Relaxed surfaces of Rh3SnB (P4/mbm)

Miller indices refer to the conventional cell with roughly a = 5.8 Å, c = 4.3 Å. A slab's termination, or an adsorbate's site, needn't be the most stable one. Unless it was free, the lattice is the bulk crystal's, which may come from another functional.

A (001) slab (4 B, 12 Rh and 4 Sn atoms), relaxed in RPBE with the first 10 atoms held:
20
Lattice="5.8067 0 0 0 5.8067 0 0 0 20.7794" pbc="T T F"
B 0 0 9.316
Rh 1.776 1.128 9.316
Rh 4.679 1.776 9.316
B 2.903 2.903 9.316
Rh 1.128 4.031 9.316
Rh 4.031 4.679 9.316
Rh 0 0 11.463
Sn 2.903 0 11.463
Sn 0 2.903 11.463
Rh 2.903 2.903 11.463
Sn 2.903 0 7.135
Sn 0 2.903 7.135
Rh 0 0 7.279
Rh 2.903 2.903 7.279
Rh 4.347 1.444 13.382
Rh 1.444 1.459 13.382
Rh 4.363 4.347 13.382
Rh 1.459 4.363 13.382
B 0 0 13.78
B 2.903 2.903 13.78

A (001) slab (4 B, 12 Rh and 4 Sn atoms), relaxed in RPBE with the first 10 atoms held:
20
Lattice="5.8067 0 0 0 5.8067 0 0 0 20.7794" pbc="T T F"
Sn 2.903 0 5.885
Sn 0 2.903 5.885
Rh 0 0 6.029
Rh 2.903 2.903 6.029
B 0 0 8.066
Rh 1.776 1.128 8.066
Rh 4.679 1.776 8.066
B 2.903 2.903 8.066
Rh 1.128 4.031 8.066
Rh 4.031 4.679 8.066
Rh 0 0 10.122
Rh 2.903 2.903 10.122
Sn 2.903 0 10.307
Sn 0 2.903 10.307
Rh 4.35 1.446 12.124
Rh 1.446 1.457 12.124
Rh 4.36 4.35 12.124
Rh 1.457 4.36 12.124
B 0 0 12.529
B 2.903 2.903 12.529

A (001) slab with H added as an adsorbate (4 B, 1 H, 12 Rh and 4 Sn atoms), relaxed in RPBE with the first 10 atoms held:
21
Lattice="5.8067 0 0 0 5.8067 0 0 0 20.7794" pbc="T T F"
Sn 2.903 0 5.885
Sn 0 2.903 5.885
Rh 0 0 6.029
Rh 2.903 2.903 6.029
B 0 0 8.066
Rh 1.776 1.128 8.066
Rh 4.679 1.776 8.066
B 2.903 2.903 8.066
Rh 1.128 4.031 8.066
Rh 4.031 4.679 8.066
Rh 0.007 0.019 10.128
Rh 2.896 2.862 10.127
Sn 2.906 0.001 10.309
Sn 0.006 2.909 10.3
Rh 1.457 4.385 12.111
Rh 4.374 4.366 12.102
Rh 1.456 1.503 12.167
Rh 4.347 1.492 12.151
B 2.907 2.94 12.543
B 5.804 5.794 12.589
H 5.794 1.211 13.308

A (001) slab with H added as an adsorbate (4 B, 1 H, 12 Rh and 4 Sn atoms), relaxed in RPBE with the first 10 atoms held:
21
Lattice="5.8067 0 0 0 5.8067 0 0 0 20.7794" pbc="T T F"
Sn 2.903 0 5.885
Sn 0 2.903 5.885
Rh 0 0 6.029
Rh 2.903 2.903 6.029
B 0 0 8.066
Rh 1.776 1.128 8.066
Rh 4.679 1.776 8.066
B 2.903 2.903 8.066
Rh 1.128 4.031 8.066
Rh 4.031 4.679 8.066
Rh 0.018 0.004 10.125
Rh 2.869 2.889 10.126
Sn 0.007 2.907 10.307
Sn 2.917 5.8 10.304
Rh 4.365 1.449 12.104
Rh 1.493 1.476 12.146
Rh 1.485 4.362 12.127
Rh 4.404 4.367 12.109
B 2.938 2.922 12.525
B 0.024 0.025 12.629
H 0.836 0.657 13.543

A (001) slab with H added as an adsorbate (4 B, 1 H, 12 Rh and 4 Sn atoms), relaxed in RPBE with the first 10 atoms held:
21
Lattice="5.8067 0 0 0 5.8067 0 0 0 20.7794" pbc="T T F"
Sn 2.903 0 5.885
Sn 0 2.903 5.885
Rh 0 0 6.029
Rh 2.903 2.903 6.029
B 0 0 8.066
Rh 1.776 1.128 8.066
Rh 4.679 1.776 8.066
B 2.903 2.903 8.066
Rh 1.128 4.031 8.066
Rh 4.031 4.679 8.066
Rh 2.84 2.892 10.135
Rh 0.084 5.805 10.135
Sn 5.799 2.899 10.265
Sn 2.897 5.798 10.307
Rh 4.335 1.438 12.09
Rh 4.355 4.332 12.085
Rh 1.382 1.485 12.234
Rh 1.401 4.327 12.229
B 2.943 2.897 12.531
B 5.759 5.799 12.566
H 0.612 2.906 12.954

A (001) slab with H added as an adsorbate (4 B, 1 H, 12 Rh and 4 Sn atoms), relaxed in RPBE with the first 10 atoms held:
21
Lattice="5.8067 0 0 0 5.8067 0 0 0 20.7794" pbc="T T F"
Sn 2.903 0 5.885
Sn 0 2.903 5.885
Rh 0 0 6.029
Rh 2.903 2.903 6.029
B 0 0 8.066
Rh 1.776 1.128 8.066
Rh 4.679 1.776 8.066
B 2.903 2.903 8.066
Rh 1.128 4.031 8.066
Rh 4.031 4.679 8.066
Rh 2.864 2.94 10.128
Rh 0.04 5.765 10.129
Sn 5.794 2.887 10.308
Sn 2.904 5.805 10.308
Rh 4.336 1.432 12.085
Rh 1.441 1.45 12.138
Rh 4.357 4.342 12.136
Rh 1.443 4.345 12.201
B 5.796 0.004 12.552
B 2.908 2.894 12.553
H 1.447 4.318 13.773
